Relaxed structures from a DFT study of interstitial C near the interface of SiO2 on 4H-SiC(1-100)

They can include metastable forms and reference structures, such as a clean host or a free molecule. Learned potentials proposed many of the starting structures, and made any amorphous part.

A periodic cell (C81H4O69Si112, charge -1, net moment 1 μB), relaxed in r2SCAN:
266
Lattice="12.3112 0 0 0 10.0772 0 -0.1149 0.7693 25.09" pbc="T T T"
Si 7.634 5.178 0.189
Si 4.544 5.281 0.164
C 7.772 7.081 0.211
C 1.505 7.188 0.242
C 4.618 7.195 0.155
H 3.055 10.03 0.165
Si 10.764 5.149 0.344
Si 1.494 5.298 0.31
C 10.755 7.041 0.374
C 6.088 4.579 1.046
Si 6.113 2.695 1.131
Si 3.044 2.785 1.109
C 9.167 4.545 1.118
Si 3.072 7.765 1.132
Si 6.176 7.777 1.057
Si 0.001 2.655 1.152
Si 9.2 2.701 1.22
C 0.005 4.54 1.165
C 3.053 4.679 1.171
Si 9.228 7.763 1.202
Si 12.296 7.765 1.184
C 3.061 9.633 1.19
C 12.25 9.643 1.185
C 6.183 9.659 1.153
C 9.208 9.658 1.173
Si 1.518 0.198 2.034
Si 4.609 0.207 2.018
C 1.548 2.09 2.017
C 4.567 2.104 1.994
Si 7.68 0.193 2.086
Si 10.74 0.19 2.091
C 7.649 2.089 2.059
C 10.759 2.084 2.061
C 6.166 7.117 2.848
Si -0.009 5.202 2.943
Si 6.128 5.218 2.872
Si 9.198 5.213 2.912
Si 3.068 5.25 2.938
C -0.006 7.103 2.937
C 3.075 7.138 2.911
C 9.225 7.11 2.944
Si 1.536 2.706 3.807
Si 4.59 2.71 3.794
Si 7.669 2.706 3.825
Si 10.76 2.703 3.828
C 1.537 4.595 3.824
C 4.605 4.6 3.797
C 7.661 4.594 3.792
C 10.746 4.59 3.804
Si 1.536 7.747 3.818
Si 7.681 7.735 3.81
Si 10.767 7.732 3.833
Si 4.623 7.752 3.781
C 1.522 9.635 3.809
C 4.614 9.641 3.795
C 7.685 9.624 3.837
C 10.755 9.621 3.842
Si -0.009 0.184 4.712
Si 3.069 0.183 4.695
Si 6.142 0.186 4.706
Si 9.221 0.181 4.728
C -0.006 2.08 4.692
C 3.065 2.079 4.692
C 6.13 2.08 4.685
C 9.218 2.078 4.704
Si 1.535 5.223 5.601
Si 4.613 5.224 5.582
Si 7.677 5.222 5.584
Si 10.757 5.221 5.59
C 1.54 7.118 5.591
C 4.62 7.121 5.562
C 7.684 7.115 5.579
C 10.768 7.113 5.596
Si -0.011 2.704 6.471
Si 3.066 2.701 6.472
Si 6.145 2.702 6.463
Si 9.227 2.702 6.486
C -0.009 4.591 6.462
C 3.078 4.592 6.487
C 6.14 4.589 6.463
C 9.221 4.59 6.468
Si -0.003 7.739 6.485
Si 3.083 7.737 6.479
Si 6.152 7.74 6.472
Si 9.226 7.738 6.482
C -0.005 9.627 6.478
C 3.07 9.626 6.471
C 6.149 9.628 6.472
C 9.23 9.627 6.489
C 1.52 2.074 7.349
C 4.609 2.072 7.331
C 7.682 2.077 7.349
C 10.775 2.081 7.37
Si 1.529 10.257 7.369
Si 4.611 10.253 7.359
Si 7.69 10.26 7.369
Si 10.774 10.263 7.378
Si -0.017 5.217 8.247
C 6.161 7.108 8.235
C 9.23 7.112 8.244
Si 3.083 5.214 8.284
Si 6.155 5.215 8.25
Si 9.23 5.214 8.264
C -0.002 7.112 8.253
C 3.089 7.109 8.262
Si 1.51 2.69 9.127
Si 4.62 2.696 9.095
Si 7.696 2.711 9.131
C 1.516 4.579 9.129
C 7.673 4.595 9.118
C 10.785 4.599 9.141
Si 1.537 7.733 9.142
Si 4.646 7.72 9.149
Si 7.696 7.733 9.141
Si 10.762 7.738 9.144
C 1.526 9.621 9.145
C 4.618 9.606 9.124
C 7.699 9.623 9.131
C 10.783 9.629 9.142
Si 10.773 2.715 9.166
C 4.635 4.583 9.178
C 3.075 2.037 9.924
C 6.135 2.062 9.972
C 9.229 2.071 9.998
Si 3.082 10.216 10.013
Si 6.156 10.25 10.004
Si 9.243 10.282 10.016
C 0.009 2.088 10.094
Si -0.007 10.262 10.067
Si 1.491 5.22 10.901
Si 7.751 5.204 10.93
C 1.538 7.113 10.916
C 4.687 7.096 10.939
C 7.705 7.12 10.91
C 10.747 7.126 10.915
Si 4.673 5.206 11.004
Si 10.706 5.214 10.972
Si 3.055 2.684 11.63
Si 6.105 2.653 11.738
C 3.038 4.574 11.738
C 9.218 4.557 11.714
Si 9.242 2.756 11.781
Si -0.03 7.744 11.77
Si 3.125 7.679 11.775
Si 6.216 7.774 11.836
Si 9.226 7.809 11.775
C 3.093 9.552 11.799
C 6.161 9.652 11.769
C 9.254 9.684 11.779
Si -0.001 2.741 11.92
C 6.244 4.536 11.908
C -0.037 4.633 11.89
C -0.01 9.606 11.857
C 4.536 2.08 12.627
C 7.658 2.08 12.612
C 1.625 2.012 12.655
C 10.754 2.073 12.693
Si 1.568 10.188 12.676
Si 4.617 10.257 12.664
Si 7.701 10.275 12.671
Si 10.764 10.284 12.757
O 3.246 6.909 13.238
O 12.2 7.097 13.277
Si 2.917 5.319 13.44
O 6.433 7.4 13.442
O 9.107 7.598 13.402
Si 0.012 5.497 13.573
H 10.681 2.46 13.719
Si 7.022 4.397 13.655
O 7.454 2.823 13.864
O 2.119 2.416 13.992
O 7.696 9.594 14.139
H 4.641 9.791 14.069
Si 3.746 2.748 14.165
O 1.485 5.233 14.17
O 1.68 9.651 14.207
O 8.497 5.107 14.26
O 10.801 9.842 14.344
O 3.844 4.372 14.354
Si 7.707 7.933 14.416
O 11.327 5.118 14.799
C 8.559 6.231 14.766
O 6.147 4.792 14.925
O 4.279 2.135 15.547
Si 1.667 8.975 15.668
O 2.695 7.711 15.795
Si 11.085 9.429 15.883
O 7.355 8.112 16.042
O 0.134 8.528 15.981
Si 11.285 4.723 16.365
O 10.951 3.137 16.459
Si 5.968 5.105 16.48
O 5 6.403 16.556
O 9.816 8.722 16.575
O 2.179 10.098 16.743
O 11.415 0.637 16.802
Si 3.9 7.521 16.878
Si 4.144 2.845 16.997
O 2.877 3.849 17.056
O 0.408 4.957 17.122
O 7.438 5.285 17.078
O 4.514 9.029 17.137
O 10.124 5.504 17.162
O 5.397 3.812 17.283
Si 8.353 8.462 17.256
Si 11.619 2.058 17.46
O 0.859 2.441 17.718
Si 3.464 10.147 17.739
Si 1.472 3.941 17.819
O 4.038 1.565 17.985
Si 8.727 5.597 17.976
O 7.714 9.757 18.044
O 3.179 7.098 18.277
O 8.542 7.195 18.319
O 10.965 2.177 18.931
O 8.754 4.433 19.136
O 3.054 9.597 19.213
O 1.775 4.361 19.353
Si 3.29 8.034 19.593
Si 7.995 10.271 19.566
O 9.568 9.838 19.653
O 7.859 1.845 19.847
O 4.8 7.856 20.142
Si 8.52 3.319 20.323
O 11.696 8.211 20.37
Si 11.246 2.216 20.525
O 7.003 9.374 20.546
O 2.088 7.599 20.556
Si 10.662 9.423 20.761
Si 1.188 4.369 20.857
O 0.187 3.11 21.002
O 11.504 0.704 21.061
O 9.892 2.898 21.088
O 0.354 5.757 21.06
Si 0.589 7.363 21.099
Si 6.094 8.107 21.076
O 6.919 6.712 21.222
O 7.746 4.22 21.46
O 2.428 4.175 21.921
O 9.673 9.014 21.963
Si 7.779 5.693 22.161
O 9.228 6.46 22.34
O 5.477 8.324 22.547
O 0.59 7.901 22.61
Si 9.37 7.917 23.074
O 2.934 8.969 23.117
Si 2.748 4.522 23.473
Si 4.47 8.933 23.625
O 4.102 5.429 23.737
O 7.297 5.509 23.71
Si 1.407 8.797 23.657
O 0.778 10.315 23.68
O 4.971 10.498 23.733
O 7.656 0.905 23.851
O 10.504 0.881 23.884
O 1.465 5.436 23.895
O 7.993 8.259 23.908
H 10.706 5.511 24.02
O 10.647 8.143 24.05
O 2.868 3.271 24.545
Si 11.993 1.046 24.561
Si 6.181 1.12 24.55
Si 9.079 1.211 24.597
O 5.971 2.731 24.738
O -0.08 2.665 24.757
O 9.088 2.833 24.805

A periodic cell (C81H4O69Si112, charge +2), relaxed in r2SCAN:
266
Lattice="12.3112 0 0 0 10.0772 0 -0.1149 0.7693 25.09" pbc="T T T"
Si 7.627 5.15 0.17
Si 4.537 5.272 0.163
C 7.79 7.058 0.176
C 1.497 7.178 0.235
C 4.621 7.186 0.157
H 3.045 10.025 0.167
Si 10.753 5.122 0.331
Si 1.49 5.287 0.3
C 10.748 7.019 0.35
C 6.085 4.573 1.049
Si 12.304 2.647 1.149
Si 6.104 2.686 1.129
Si 3.037 2.78 1.108
C 9.161 4.535 1.122
Si 3.064 7.762 1.132
Si 6.167 7.778 1.066
Si 9.191 2.689 1.219
C -0.002 4.535 1.166
C 3.045 4.673 1.178
Si 9.222 7.776 1.213
Si 12.296 7.768 1.186
C 3.054 9.628 1.192
C 12.242 9.639 1.186
C 6.181 9.653 1.153
C 9.204 9.654 1.172
Si 1.508 0.195 2.035
Si 4.601 0.203 2.017
C 1.538 2.086 2.024
C 4.561 2.098 1.998
Si 7.672 0.191 2.087
Si 10.735 0.189 2.092
C 7.642 2.082 2.065
C 10.752 2.08 2.067
Si 3.053 5.246 2.938
Si 6.118 5.211 2.868
Si 9.188 5.206 2.906
Si 12.289 5.197 2.939
C 3.062 7.134 2.916
C 6.16 7.112 2.852
C 9.215 7.104 2.941
C 12.29 7.098 2.937
Si 1.522 2.703 3.808
Si 4.578 2.705 3.79
Si 7.659 2.702 3.824
Si 10.749 2.7 3.829
C 1.518 4.592 3.834
C 4.594 4.596 3.799
C 7.653 4.59 3.796
C 10.735 4.588 3.81
Si 1.522 7.745 3.819
Si 7.669 7.735 3.813
Si 10.757 7.732 3.836
Si 4.609 7.751 3.781
C 1.508 9.632 3.816
C 4.605 9.637 3.799
C 7.678 9.62 3.843
C 10.744 9.618 3.85
Si -0.023 0.182 4.718
Si 3.055 0.181 4.694
Si 6.131 0.185 4.704
Si 9.211 0.18 4.73
C -0.022 2.077 4.706
C 3.052 2.076 4.695
C 6.12 2.076 4.689
C 9.208 2.075 4.715
Si 1.512 5.22 5.607
Si 4.594 5.221 5.575
Si 7.665 5.219 5.579
Si 10.743 5.218 5.59
C 1.519 7.114 5.6
C 4.605 7.118 5.567
C 7.674 7.111 5.586
C 10.751 7.109 5.606
Si -0.027 2.7 6.479
Si 3.048 2.699 6.466
Si 6.128 2.698 6.456
Si 9.215 2.699 6.488
C 3.059 4.59 6.488
C 6.126 4.585 6.459
C 9.21 4.588 6.478
C 12.274 4.588 6.491
Si -0.022 7.737 6.489
Si 3.065 7.737 6.475
Si 6.138 7.74 6.465
Si 9.212 7.737 6.481
C -0.025 9.623 6.496
C 3.053 9.625 6.475
C 6.137 9.626 6.48
C 9.218 9.624 6.504
C 4.594 2.072 7.327
C 1.503 2.072 7.356
C 7.67 2.072 7.355
C 10.755 2.079 7.396
Si 1.513 10.256 7.372
Si 4.592 10.255 7.352
Si 7.675 10.259 7.365
Si 10.756 10.261 7.389
Si 6.123 5.213 8.225
C 6.146 7.107 8.239
Si -0.039 5.213 8.272
Si 3.059 5.214 8.273
Si 9.214 5.215 8.255
C -0.024 7.107 8.275
C 3.068 7.109 8.261
C 9.215 7.111 8.267
Si 1.495 2.688 9.125
Si 4.595 2.697 9.08
Si 7.665 2.695 9.122
C 1.497 4.579 9.145
C 7.66 4.583 9.092
Si 1.525 7.735 9.147
Si 4.621 7.727 9.134
Si 7.673 7.744 9.126
Si 10.75 7.742 9.145
C 4.599 9.61 9.123
Si 10.764 2.698 9.184
C 4.613 4.586 9.163
C 10.733 4.589 9.204
C 1.506 9.62 9.156
C 7.683 9.625 9.15
C 10.759 9.627 9.181
C 3.058 2.039 9.917
C 6.114 2.065 9.966
C 9.203 2.073 10.037
Si 3.062 10.221 10.012
Si 6.126 10.261 9.993
Si 9.219 10.265 10.042
C -0.007 2.084 10.109
Si -0.014 10.261 10.088
Si 7.64 5.21 10.832
Si 1.496 5.223 10.912
C 1.533 7.115 10.924
C 4.666 7.107 10.922
C 7.668 7.117 10.94
Si 4.644 5.211 10.973
Si 10.74 5.232 11.004
C 10.749 7.127 10.96
Si 3.04 2.69 11.616
Si 6.066 2.67 11.719
C 3.042 4.579 11.745
Si 9.205 7.803 11.717
Si 9.218 2.685 11.809
C 9.121 4.58 11.782
Si 3.114 7.689 11.78
Si 0.001 7.75 11.809
Si 6.153 7.807 11.815
C 3.074 9.559 11.801
C 6.138 9.672 11.768
Si -0.003 2.739 11.925
C 6.206 4.547 11.859
C -0.032 4.631 11.919
C -0.019 9.612 11.89
C 9.217 9.66 11.881
C 4.521 2.081 12.597
C 7.613 2.118 12.638
C 1.618 2.035 12.657
C 10.741 2.081 12.72
Si 1.569 10.206 12.707
Si 4.582 10.274 12.659
Si 7.635 10.326 12.679
Si 10.78 10.288 12.812
O 8.673 5.064 13.121
O 3.301 6.92 13.234
O -0.038 7.067 13.297
Si 7.139 4.477 13.525
Si 3.011 5.327 13.455
O 6.31 7.497 13.473
Si 0.108 5.465 13.616
H 10.683 2.469 13.748
C 9.061 7.419 13.774
O 7.378 2.874 13.878
O 2.127 2.513 13.954
Si 3.769 2.764 14.135
H 4.63 9.809 14.063
O 1.588 5.226 14.197
O 1.689 9.677 14.23
O 7.569 9.728 14.214
O 4.033 4.39 14.315
O 10.777 9.83 14.382
O 9.948 7.109 14.465
Si 7.365 8.157 14.518
O 11.413 4.989 14.78
O 6.664 5.154 14.878
O 4.211 2.06 15.49
Si 1.694 8.971 15.688
O 2.708 7.697 15.775
Si 11.124 9.424 15.931
O 0.155 8.507 15.971
O 7.43 7.904 16.09
Si 11.313 4.664 16.371
Si 6.08 5.161 16.401
O 5.019 6.391 16.422
O 10.973 3.087 16.488
O 9.827 8.745 16.597
O 11.483 0.613 16.834
Si 3.929 7.5 16.843
O 2.222 10.081 16.756
Si 4.181 2.826 16.923
O 5.478 3.771 16.955
O 10.086 5.47 17.041
O 2.937 3.85 17.067
O 0.425 4.927 17.134
O 4.567 9.008 17.064
O 7.386 5.312 17.293
Si 8.432 8.401 17.339
Si 11.675 2.037 17.5
O 0.918 2.424 17.713
Si 3.543 10.136 17.715
Si 1.519 3.927 17.828
O 4.137 1.556 17.929
Si 8.787 5.546 18.018
O 7.707 9.681 18.043
O 3.253 7.076 18.253
O 8.672 7.156 18.374
O 11.021 2.15 18.961
O 8.902 4.378 19.152
O 3.157 9.581 19.187
O 1.806 4.343 19.359
Si 3.331 8.013 19.58
O 9.583 9.805 19.629
Si 8.007 10.242 19.568
O 7.891 1.815 19.824
O 4.822 7.81 20.162
Si 8.575 3.269 20.331
O 11.699 8.17 20.343
O 2.093 7.607 20.511
O 7.021 9.348 20.547
Si 11.287 2.177 20.56
Si 10.682 9.389 20.739
Si 1.214 4.347 20.862
O 0.219 3.084 21.027
O 11.536 0.653 21.066
O 9.917 2.822 21.128
O 0.385 5.738 21.058
Si 0.606 7.344 21.075
Si 6.114 8.081 21.085
O 6.949 6.692 21.228
O 7.776 4.189 21.434
O 2.455 4.157 21.924
O 9.685 8.984 21.945
Si 7.794 5.651 22.148
O 9.244 6.42 22.35
O 0.588 7.896 22.589
O 5.511 8.311 22.564
Si 9.376 7.886 23.04
O 2.941 8.943 23.112
Si 2.754 4.506 23.471
Si 1.409 8.788 23.635
Si 4.477 8.922 23.613
O 4.104 5.418 23.746
O 7.304 5.472 23.7
O 0.783 10.305 23.685
O 4.963 10.489 23.736
O 7.652 0.89 23.85
O 10.502 0.867 23.883
O 1.468 5.419 23.895
O 8.015 8.249 23.916
H 10.701 5.484 24.009
O 10.624 8.143 24.064
Si 6.175 1.115 24.54
Si 11.992 1.04 24.551
Si 9.076 1.206 24.584
O 2.867 3.26 24.554
O 5.968 2.723 24.741
O -0.088 2.658 24.759
O 9.083 2.825 24.807

A periodic cell (C81H4O69Si112, charge +2), relaxed in r2SCAN:
266
Lattice="12.3112 0 0 0 10.0772 0 -0.1149 0.7693 25.09" pbc="T T T"
Si 7.63 5.174 0.191
Si 4.538 5.282 0.173
C 7.766 7.077 0.21
C 1.496 7.182 0.241
C 4.607 7.194 0.167
H 3.04 10.028 0.173
Si 10.758 5.145 0.344
Si 1.488 5.292 0.307
C 10.75 7.037 0.377
Si 6.104 2.694 1.132
Si 3.036 2.783 1.114
C 9.161 4.543 1.127
C 6.083 4.578 1.056
Si 3.06 7.762 1.129
Si 6.168 7.776 1.051
Si 9.192 2.699 1.221
Si 12.304 2.652 1.153
C -0.002 4.536 1.171
C 3.043 4.676 1.182
Si 9.221 7.762 1.196
Si 12.289 7.761 1.181
C 3.049 9.63 1.198
C 12.241 9.639 1.192
C 6.173 9.658 1.158
C 9.199 9.656 1.177
Si 1.505 0.196 2.034
Si 4.6 0.205 2.014
C 1.536 2.087 2.029
C 4.559 2.102 2.003
Si 7.671 0.191 2.081
Si 10.73 0.187 2.087
C 7.641 2.087 2.067
C 10.75 2.081 2.07
Si 3.053 5.248 2.94
Si 6.117 5.216 2.869
Si 9.189 5.211 2.907
Si 12.292 5.199 2.939
C 3.061 7.136 2.92
C 6.155 7.116 2.854
C 9.215 7.107 2.949
C 12.294 7.1 2.944
Si 1.522 2.704 3.807
Si 4.578 2.708 3.79
Si 7.658 2.704 3.82
Si 10.75 2.701 3.826
C 1.519 4.592 3.839
C 4.593 4.598 3.805
C 7.653 4.591 3.8
C 10.736 4.588 3.814
Si 1.522 7.745 3.814
Si 7.67 7.734 3.799
Si 10.756 7.73 3.825
Si 4.61 7.751 3.772
C 1.508 9.632 3.821
C 4.602 9.638 3.804
C 7.674 9.621 3.845
C 10.743 9.618 3.852
Si 3.054 0.182 4.69
Si 6.13 0.185 4.696
Si 9.21 0.179 4.72
Si 12.288 0.182 4.71
C -0.022 2.077 4.71
C 3.052 2.077 4.7
C 6.12 2.077 4.692
C 9.207 2.076 4.717
Si 1.514 5.219 5.604
Si 4.594 5.221 5.572
Si 7.664 5.22 5.572
Si 10.745 5.218 5.583
C 1.522 7.114 5.604
C 4.603 7.118 5.571
C 7.672 7.112 5.586
C 10.754 7.109 5.607
Si -0.026 2.699 6.474
Si 3.049 2.698 6.463
Si 6.127 2.698 6.451
Si 9.215 2.699 6.481
C 3.06 4.589 6.494
C 6.127 4.585 6.463
C 9.21 4.588 6.479
C 12.275 4.587 6.494
Si -0.018 7.737 6.477
Si 3.065 7.737 6.471
Si 6.136 7.741 6.452
Si 9.212 7.737 6.463
C -0.024 9.623 6.498
C 3.052 9.624 6.481
C 6.135 9.626 6.482
C 9.217 9.624 6.503
C 4.595 2.071 7.333
Si 4.592 10.255 7.348
C 1.503 2.071 7.361
C 7.671 2.073 7.359
C 10.754 2.079 7.399
Si 1.513 10.255 7.368
Si 7.674 10.261 7.351
Si 10.757 10.263 7.376
Si 6.122 5.208 8.22
Si 9.216 5.209 8.246
C 6.141 7.104 8.239
Si -0.035 5.207 8.266
Si 3.06 5.212 8.27
C -0.015 7.103 8.272
C 3.069 7.108 8.269
C 9.215 7.109 8.262
Si 1.497 2.685 9.123
Si 4.595 2.695 9.079
Si 7.663 2.693 9.118
C 7.662 4.581 9.095
Si 1.529 7.733 9.148
Si 4.619 7.727 9.133
Si 7.665 7.746 9.09
Si 10.762 7.743 9.106
C 4.6 9.608 9.13
C 7.681 9.625 9.149
Si 10.768 2.695 9.178
C 1.498 4.576 9.15
C 4.615 4.584 9.17
C 10.733 4.586 9.206
C 1.506 9.617 9.162
C 10.76 9.626 9.179
C 3.059 2.037 9.923
C 6.116 2.063 9.974
C 9.204 2.076 10.049
Si 3.061 10.22 10.013
Si 6.124 10.262 9.992
Si 9.219 10.276 10.015
C -0.007 2.08 10.114
Si -0.012 10.259 10.086
Si 7.645 5.195 10.83
Si 1.498 5.218 10.912
C 1.532 7.111 10.935
C 4.669 7.105 10.93
C 7.661 7.109 10.942
C 10.759 7.119 10.946
Si 4.645 5.208 10.972
Si 10.74 5.218 10.998
Si 9.214 7.864 11.49
Si 3.04 2.688 11.618
Si 6.069 2.668 11.723
Si 9.221 2.683 11.821
C 3.044 4.578 11.75
C 9.125 4.585 11.795
Si 0.005 7.747 11.815
Si 3.115 7.688 11.786
Si 6.146 7.812 11.821
C 3.073 9.557 11.81
C 6.139 9.67 11.777
Si -0.002 2.73 11.925
C 6.212 4.548 11.867
C -0.034 4.625 11.921
C -0.02 9.606 11.896
C 9.217 9.638 11.903
C 4.523 2.082 12.603
C 7.617 2.112 12.648
C 1.62 2.033 12.663
C 10.742 2.067 12.732
Si 1.568 10.203 12.714
Si 4.577 10.277 12.662
Si 7.628 10.318 12.687
Si 10.789 10.275 12.824
O 8.677 5.095 13.134
O 3.306 6.922 13.243
O 12.235 7.052 13.299
Si 7.145 4.481 13.53
Si 3.014 5.327 13.457
O 6.302 7.506 13.494
Si 0.107 5.45 13.617
H 10.687 2.456 13.759
O 7.393 2.881 13.885
O 2.128 2.512 13.96
Si 3.771 2.767 14.139
H 4.634 9.813 14.069
O 1.589 5.232 14.196
O 1.667 9.664 14.237
O 7.582 9.714 14.228
O 4.037 4.393 14.318
C 8.958 7.282 14.294
O 10.75 9.799 14.39
O 10.003 7.034 14.605
Si 7.232 8.201 14.604
O 11.419 4.973 14.791
O 6.683 5.169 14.886
O 4.221 2.067 15.492
Si 1.672 8.972 15.703
O 2.677 7.691 15.791
O 0.128 8.52 15.994
Si 11.1 9.442 15.954
O 7.347 7.967 16.169
Si 11.31 4.671 16.391
Si 6.076 5.17 16.407
O 5.01 6.399 16.395
O 10.948 3.103 16.52
O 9.782 8.767 16.601
O 11.453 0.636 16.84
Si 3.915 7.499 16.844
O 2.21 10.088 16.756
Si 4.18 2.831 16.927
O 5.478 3.78 16.958
O 10.076 5.5 17.035
O 4.554 9.012 17.037
O 2.934 3.853 17.064
O 0.422 4.935 17.147
O 7.384 5.346 17.293
Si 8.411 8.447 17.406
Si 11.663 2.052 17.525
O 0.911 2.43 17.703
Si 3.537 10.138 17.711
Si 1.52 3.93 17.839
O 4.135 1.557 17.925
Si 8.784 5.563 18.035
O 7.689 9.726 18.091
O 3.273 7.07 18.262
O 8.666 7.176 18.394
O 11.026 2.159 18.986
O 8.903 4.391 19.155
O 3.159 9.579 19.177
O 1.816 4.337 19.364
Si 3.345 8.015 19.59
O 9.584 9.816 19.643
Si 8.011 10.271 19.626
O 7.9 1.841 19.865
O 4.844 7.832 20.152
O 11.705 8.185 20.345
Si 8.584 3.299 20.364
O 2.1 7.609 20.503
Si 11.296 2.188 20.588
O 7.022 9.373 20.588
Si 10.683 9.394 20.764
Si 1.226 4.356 20.875
O 0.236 3.089 21.037
O 0.391 5.745 21.043
O 11.535 0.664 21.082
O 9.933 2.856 21.146
Si 0.612 7.353 21.078
Si 6.117 8.094 21.113
O 6.956 6.709 21.236
O 7.786 4.223 21.449
O 2.467 4.172 21.929
O 9.679 8.995 21.955
Si 7.806 5.684 22.177
O 9.254 6.444 22.364
O 0.604 7.898 22.585
O 5.482 8.303 22.573
Si 9.385 7.909 23.081
O 2.932 8.96 23.117
Si 2.76 4.514 23.484
Si 1.402 8.792 23.648
Si 4.464 8.928 23.631
O 7.305 5.491 23.717
O 0.773 10.308 23.686
O 4.963 10.492 23.738
O 4.109 5.424 23.755
O 7.648 0.901 23.854
O 10.497 0.876 23.887
O 1.468 5.422 23.899
O 8.005 8.254 23.913
H 10.702 5.496 24.025
O 10.662 8.144 24.056
Si 6.172 1.119 24.547
Si 11.986 1.04 24.56
Si 9.072 1.209 24.594
O 2.868 3.264 24.56
O 5.963 2.729 24.745
O -0.088 2.659 24.765
O 9.081 2.831 24.811
